Relaxed structures: Fm-3m Na2Te(111) on Fd-3m Si(111)

4 cells of Na2Te(111) on 7 of Si(111), with [01-1] along [2-31]; the film is strained by −0.5% and −0.5% in the plane and +0.5% along its normal. The learned potential PET-MAD placed the film on the substrate, for up to three pairs of terminations. DFT then relaxed up to 6 Å on each side of the interface, with the rest of the substrate held and the rest of the film rigid, and the same atoms of each slab alone.

The interface (7 H, 40 Na, 112 Si and 20 Te atoms), relaxed in r2SCAN+rVV10:
179
Lattice="-1.9202 9.9774 0 -7.6806 -6.6516 0 0 0 60.48" pbc="T T F"
H -5.749 -3.32 7.793
H -7.669 0.006 7.793
H -3.829 0.006 7.793
H -9.589 3.332 7.793
H -5.749 3.332 7.793
H -1.909 3.332 7.793
H -3.829 6.657 7.793
Si -5.752 -3.322 9.287
Si -7.672 0.004 9.287
Si -3.832 0.004 9.287
Si -9.592 3.33 9.287
Si -5.752 3.33 9.287
Si -1.911 3.33 9.287
Si -3.832 6.655 9.287
Si -7.673 -2.215 10.043
Si -3.833 -2.215 10.043
Si -5.753 1.111 10.043
Si -1.913 1.111 10.043
Si -7.673 4.437 10.043
Si -3.833 4.437 10.043
Si -1.912 7.763 10.043
Si -7.671 -2.214 12.392
Si -3.831 -2.214 12.392
Si -5.751 1.112 12.392
Si -1.911 1.112 12.392
Si -7.671 4.438 12.392
Si -3.831 4.438 12.392
Si -1.911 7.764 12.392
Si -7.671 -4.431 13.171
Si -5.751 -1.106 13.171
Si -1.911 -1.106 13.171
Si -7.671 2.22 13.171
Si -3.831 2.22 13.171
Si -5.751 5.546 13.171
Si -1.91 5.546 13.171
Si -7.681 -4.434 15.518
Si -5.76 -1.109 15.518
Si -1.92 -1.109 15.518
Si -7.681 2.217 15.518
Si -3.84 2.217 15.518
Si -5.76 5.543 15.518
Si -1.92 5.543 15.518
Si -5.76 -3.326 16.302
Si -7.681 0 16.302
Si -3.84 0 16.302
Si 0 0 16.302
Si -5.76 3.326 16.302
Si -1.92 3.326 16.302
Si -3.84 6.652 16.302
Si -5.76 -3.326 18.654
Si -7.681 0 18.654
Si -3.84 0 18.654
Si 0 0 18.654
Si -5.76 3.326 18.654
Si -1.92 3.326 18.654
Si -3.84 6.652 18.654
Si -7.681 -2.217 19.437
Si -3.84 -2.217 19.437
Si -5.76 1.109 19.437
Si -1.92 1.109 19.437
Si -7.681 4.434 19.437
Si -3.84 4.434 19.437
Si -1.92 7.76 19.437
Si -7.681 -2.217 21.789
Si -3.84 -2.217 21.789
Si -5.76 1.109 21.789
Si -1.92 1.109 21.789
Si -7.681 4.434 21.789
Si -3.84 4.434 21.789
Si -1.92 7.76 21.789
Si -7.681 -4.434 22.573
Si -5.76 -1.109 22.573
Si -1.92 -1.109 22.573
Si -7.681 2.217 22.573
Si -3.84 2.217 22.573
Si -5.76 5.543 22.573
Si -1.92 5.543 22.573
Si -7.681 -4.434 24.925
Si -5.76 -1.109 24.925
Si -1.92 -1.109 24.925
Si -7.681 2.217 24.925
Si -3.84 2.217 24.925
Si -5.76 5.543 24.925
Si -1.92 5.543 24.925
Si -5.76 -3.326 25.709
Si -7.681 0 25.709
Si -3.84 0 25.709
Si 0 0 25.709
Si -5.76 3.326 25.709
Si -1.92 3.326 25.709
Si -3.84 6.652 25.709
Si -5.756 3.333 28.047
Si -7.683 -6.628 28.054
Si -5.749 -3.299 28.08
Si -7.689 0.026 28.056
Si -3.868 0.003 28.053
Si -1.958 3.34 28.08
Si -3.844 6.667 28.067
Si -7.705 -2.205 28.809
Si -5.77 1.128 28.831
Si -1.945 1.105 28.808
Si -7.667 4.449 28.813
Si -1.929 7.782 28.831
Si -3.816 -2.194 28.887
Si -3.874 4.467 28.888
Si -7.678 -2.132 31.193
Si -5.797 1.153 31.165
Si -2.016 1.152 31.162
Si -7.67 4.371 31.168
Si -1.837 7.838 31.192
Si -3.874 -2.124 31.273
Si -3.926 4.385 31.288
Si -7.693 -4.408 31.405
Si -1.989 5.572 31.736
Si -5.811 -1.027 32.016
Si -1.833 -1.047 31.984
Si -5.857 5.618 32.012
Si -7.638 2.241 32.145
Si -3.898 2.168 32.072
Na -7.921 -0.09 34.008
Na -7.743 -4.417 34.234
Na -4.221 -0.96 34.322
Na -4.506 3.409 34.529
Te -1.254 -0.752 34.598
Te -6.429 5.792 34.619
Na -7.775 2.975 35.091
Te -1.741 4.27 35.544
Te -5.747 1 35.933
Na -3.675 6.519 36.118
Na -2.807 1.461 36.482
Na -6.664 -1.762 36.609
Na -1.838 4.235 38.593
Na -6.607 5.798 38.625
Na -2.726 9.21 38.689
Na -5.682 0.938 38.821
Te -6.615 -1.879 39.656
Te -2.775 1.446 39.656
Te -7.575 3.109 39.656
Te -3.735 6.435 39.656
Na -7.575 -4.651 40.704
Na -3.735 -1.325 40.704
Na -8.535 0.338 40.704
Na -4.695 3.664 40.704
Na -6.615 -1.879 42.799
Na -2.775 1.446 42.799
Na -7.575 3.109 42.799
Na -3.735 6.435 42.799
Te -7.575 -4.651 43.846
Te -3.735 -1.325 43.846
Te -8.535 0.338 43.846
Te -4.695 3.664 43.846
Na -5.655 0.892 44.894
Na -1.814 4.218 44.894
Na -6.615 5.881 44.894
Na -2.775 9.207 44.894
Na -7.575 -4.651 46.989
Na -3.735 -1.325 46.989
Na -8.535 0.338 46.989
Na -4.695 3.664 46.989
Te -5.655 0.892 48.036
Te -1.814 4.218 48.036
Te -6.615 5.881 48.036
Te -2.775 9.207 48.036
Na -6.615 -1.886 49.092
Na -2.775 1.44 49.092
Na -7.575 3.103 49.092
Na -3.735 6.429 49.092
Na -5.657 0.901 51.153
Na -1.817 4.226 51.153
Na -6.617 5.889 51.153
Na -2.777 9.215 51.153
Te -6.615 -1.876 52.259
Te -2.775 1.449 52.259
Te -7.575 3.112 52.259
Te -3.735 6.438 52.259
Na -7.577 -4.65 53.144
Na -3.737 -1.324 53.144
Na -8.538 0.339 53.144
Na -4.697 3.665 53.144

The strained slab of Fm-3m Na2Te(111) alone (40 Na and 20 Te atoms), relaxed in r2SCAN+rVV10:
60
Lattice="-1.9202 9.9774 0 -7.6806 -6.6516 0 0 0 32" pbc="T T F"
Na -7.678 -4.453 6.714
Na -3.829 -1.134 6.709
Na -8.637 0.531 6.712
Na -4.802 3.855 6.717
Te -4.794 -3.907 7.59
Te -0.949 -0.578 7.591
Te -5.753 1.078 7.588
Te -1.915 4.405 7.589
Na -6.716 -1.694 8.686
Na -2.876 1.631 8.685
Na -7.664 3.3 8.684
Na -3.833 6.625 8.683
Na -4.796 -3.915 10.743
Na -0.953 -0.591 10.743
Na -5.756 1.069 10.743
Na -1.919 4.395 10.744
Te -6.713 -1.698 11.803
Te -2.873 1.628 11.803
Te -7.673 3.291 11.803
Te -3.833 6.617 11.803
Na -7.673 -4.469 12.85
Na -3.833 -1.143 12.85
Na -8.633 0.52 12.85
Na -4.793 3.845 12.85
Na -6.713 -1.698 14.945
Na -2.873 1.628 14.945
Na -7.673 3.291 14.945
Na -3.833 6.617 14.945
Te -7.673 -4.469 15.993
Te -3.833 -1.143 15.993
Te -8.633 0.52 15.993
Te -4.793 3.845 15.993
Na -4.793 -3.915 17.04
Na -0.953 -0.589 17.04
Na -5.753 1.074 17.04
Na -1.913 4.4 17.04
Na -7.673 -4.469 19.135
Na -3.833 -1.143 19.135
Na -8.633 0.52 19.135
Na -4.793 3.845 19.135
Te -4.793 -3.915 20.183
Te -0.953 -0.589 20.183
Te -5.753 1.074 20.183
Te -1.913 4.4 20.183
Na -6.714 -1.704 21.238
Na -2.873 1.622 21.238
Na -7.674 3.285 21.238
Na -3.833 6.611 21.238
Na -4.795 -3.906 23.299
Na -0.955 -0.581 23.299
Na -5.755 1.082 23.299
Na -1.915 4.408 23.299
Te -6.713 -1.695 24.405
Te -2.873 1.631 24.405
Te -7.673 3.294 24.405
Te -3.833 6.62 24.405
Na -7.676 -4.468 25.291
Na -3.836 -1.142 25.291
Na -8.636 0.521 25.291
Na -4.796 3.846 25.291
